Relaxed structures: BiLuO3/LaYO3 on LaYO3(001)

Each layer is strained to the substrate's lattice, and an alloy is one ordered cell. In a superlattice, the layers' middles were held while the interfaces relaxed.

A superlattice of the two layers (Bi11La13Lu11O72Y13), relaxed in r2SCAN:
120
Lattice="6 0 0 0 6 0 0 0 50.0545" pbc="T T T"
O 4.015 0.987 0.435
O 5.045 4.013 0.428
O 0.868 0.248 2.031
Bi 5.967 2.822 2.029
Bi 3.035 5.827 2.032
O 2.12 3.249 2.061
O 4.033 1.086 3.542
O 4.953 4.09 3.537
Lu 2.993 3 4.076
Lu 0.007 5.996 4.064
O 1.051 1.898 4.605
O 1.945 4.902 4.601
Bi 2.962 0.177 6.112
O 3.852 2.747 6.112
Bi 0.039 3.175 6.114
O 5.149 5.749 6.107
O 1.048 1.909 7.635
O 1.952 4.909 7.635
Lu 0 0 8.151
Lu 3 3 8.151
O 4.048 1.091 8.667
O 4.952 4.091 8.667
O 0.851 0.251 10.188
Bi 5.964 2.822 10.188
O 2.149 3.251 10.188
Bi 3.036 5.822 10.188
O 4.048 1.091 11.71
O 4.952 4.091 11.71
Lu 0 0 12.226
Lu 3 3 12.226
O 1.048 1.909 12.742
O 1.952 4.909 12.742
Bi 2.964 0.178 14.264
O 3.851 2.749 14.264
Bi 0.036 3.178 14.264
O 5.149 5.749 14.264
O 1.048 1.908 15.788
O 1.952 4.905 15.777
Lu 3.004 3.003 16.3
Lu 0.007 5.993 16.302
O 4.064 1.1 16.841
O 4.974 4.076 16.803
O 0.859 0.275 18.335
Bi 5.968 2.797 18.31
O 2.145 3.221 18.326
Bi 3.033 5.843 18.364
O 4.009 1.053 19.92
O 4.961 4.057 19.863
Lu 3.007 3.044 20.361
Lu 0.023 5.943 20.402
O 1.898 4.856 20.88
O 1.154 1.827 20.975
La 2.988 0.287 22.446
O 3.835 2.674 22.415
Bi 0.068 3.092 22.404
O 5.271 5.826 22.426
O 1.109 1.931 23.939
O 2.03 5.025 24.16
Y 3.018 3.049 24.581
Y 0.024 5.966 24.551
O 4.211 1.219 25.119
O 4.814 4.218 25.198
La 3.083 5.751 26.639
O 0.782 0.377 26.665
La 5.907 2.718 26.695
O 2.23 3.334 26.669
O 4.191 1.181 28.192
O 4.852 4.152 28.246
Y 0.005 0.001 28.797
Y 3.003 3.007 28.798
O 1.171 1.843 29.381
O 1.842 4.847 29.376
La 2.921 0.27 30.924
O 3.776 2.648 30.922
La 0.076 3.27 30.916
O 5.227 5.656 30.921
O 1.162 1.844 32.464
O 1.838 4.844 32.464
Y 0 0 33.045
Y 3 3 33.045
O 4.162 1.156 33.627
O 4.838 4.156 33.627
O 0.775 0.351 35.171
La 5.922 2.732 35.171
O 2.225 3.351 35.171
La 3.078 5.732 35.171
O 4.162 1.156 36.716
O 4.838 4.156 36.716
Y 0 0 37.297
Y 3 3 37.297
O 1.162 1.844 37.879
O 1.838 4.844 37.879
La 2.922 0.268 39.424
O 3.775 2.649 39.424
La 0.078 3.268 39.424
O 5.225 5.649 39.424
O 1.162 1.847 40.971
O 1.838 4.847 40.97
Y 5.998 0.003 41.55
Y 3.003 3.003 41.549
O 4.159 1.158 42.134
O 4.841 4.158 42.136
O 0.77 0.357 43.677
La 5.93 2.739 43.68
O 2.232 3.356 43.674
La 3.072 5.74 43.68
O 4.158 1.156 45.232
O 4.85 4.157 45.237
Y 0.003 0.009 45.803
Y 3.002 3.008 45.797
O 1.168 1.851 46.368
O 1.841 4.853 46.364
La 2.915 0.28 47.925
O 3.77 2.669 47.932
La 0.089 3.282 47.929
O 5.243 5.674 47.954
O 1.214 1.749 49.406
O 1.765 4.774 49.398
Lu 0.021 0.003 50
Y 2.994 3.008 50.012
